Relaxed surfaces of W2P (P21/m)

Miller indices refer to the conventional cell with roughly a = 4.7 Å, b = 3.2 Å, c = 6.3 Å, beta = 109.5°. A slab's termination, or an adsorbate's site, needn't be the most stable one. Unless it was free, the lattice is the bulk crystal's, which may come from another functional.

A (100) slab (8 P and 16 W atoms), relaxed in r2SCAN:
24
Lattice="3.1631 0 0 0 6.3451 0 0 0 31.52" pbc="T T F"
P 0.791 0.809 7.315
W 2.372 2.446 8.32
W 2.372 5.567 8.347
W 0.791 0.869 9.92
W 0.791 3.906 9.928
P 2.372 5.563 10.83
P 0.791 2.377 11.806
W 2.372 0.747 12.672
W 2.372 4.015 12.679
W 0.791 2.417 14.4
W 0.791 5.5 14.397
P 2.372 0.793 15.28
P 0.791 3.957 16.24
W 2.372 2.333 17.12
W 2.372 5.595 17.123
W 0.791 0.735 18.841
W 0.791 4.002 18.848
P 2.372 2.372 19.714
P 0.791 5.532 20.69
W 2.372 0.844 21.592
W 2.372 3.881 21.6
W 0.791 2.303 23.2
W 0.791 5.528 23.173
P 2.372 3.94 24.205

A (011) slab (10 P and 20 W atoms), relaxed in r2SCAN:
30
Lattice="4.7129 0 0 -2.1317 6.7618 0 0 0 27.7031" pbc="T T F"
W -0.012 4.848 7.744
P 1.423 2.94 7.813
W 3.708 2.406 7.988
P 3.466 0.016 8.137
W 1.146 0.642 8.786
W 2.542 4.856 9.119
W -0.026 3.384 10.176
W 3.615 0.809 10.594
P 1.371 1.56 10.949
P 1.203 5.233 11.123
W -1.052 5.972 11.533
W 2.596 3.389 11.952
W -0.027 1.903 12.961
W 1.487 6.086 13.39
P 1.37 0.074 13.767
P 1.211 3.729 13.936
W -1.037 4.479 14.313
W 2.608 1.9 14.743
W -0.015 0.414 15.751
W 1.502 4.592 16.17
P -0.753 5.331 16.581
P 1.211 2.242 16.754
W 3.679 2.993 17.109
W 2.607 0.418 17.528
W 2.621 5.708 18.584
W 1.435 3.16 18.917
P -0.885 3.787 19.566
W 3.586 1.397 19.716
P 1.158 0.862 19.89
W 0.461 5.716 19.96

A (110) slab (10 P and 20 W atoms), relaxed in r2SCAN:
30
Lattice="5.676 0 0 -1.77 6.0933 0 0 0 26.8983" pbc="T T F"
P 3.316 1.796 7.322
W 1.326 2.869 8.287
W 0.396 5.908 8.266
W 5.179 0.788 8.514
W 4.395 3.699 8.49
P 2.33 4.822 9.12
P 1.624 1.29 9.979
W -0.442 2.404 10.685
W -1.291 5.356 10.707
W 3.466 0.194 11.016
W 2.584 3.206 11.025
P 0.57 4.306 11.795
P -0.192 0.772 12.51
W 3.452 1.885 13.304
W 2.617 4.847 13.319
W 0.842 2.672 13.595
W -0.093 5.803 13.58
P 4.486 3.785 14.388
P 3.724 0.251 15.103
W 1.709 1.351 15.874
W 0.827 4.363 15.882
W 4.735 2.153 16.214
W 3.815 5.294 16.191
P 2.669 3.268 16.919
P 0.194 5.828 17.778
W -0.102 0.858 18.408
W -0.885 3.769 18.384
W 2.967 1.689 18.612
W 2.127 4.742 18.632
P 0.977 2.762 19.577

A (10-1) slab (8 P and 16 W atoms), relaxed in r2SCAN:
24
Lattice="3.1631 0 0 0 6.5099 0 0 0 30.1337" pbc="T T F"
P 0.791 6.504 7.492
W 2.372 4.628 7.596
W 0.791 2.36 7.692
P 2.372 2.831 9.35
W 2.372 0.456 9.562
W 0.791 4.705 9.766
W 2.372 2.759 11.72
W 0.791 0.431 11.864
P 0.791 4.558 12.167
P 2.372 1.015 13.633
W 2.372 5.141 13.923
W 0.791 2.799 14.11
W 2.372 0.878 16.024
W 0.791 5.046 16.21
P 0.791 2.662 16.501
P 2.372 5.629 17.966
W 2.372 3.246 18.269
W 0.791 0.918 18.413
W 2.372 5.482 20.368
W 0.791 3.221 20.571
P 0.791 0.846 20.784
W 2.372 1.316 22.442
W 0.791 5.559 22.537
P 2.372 3.683 22.641
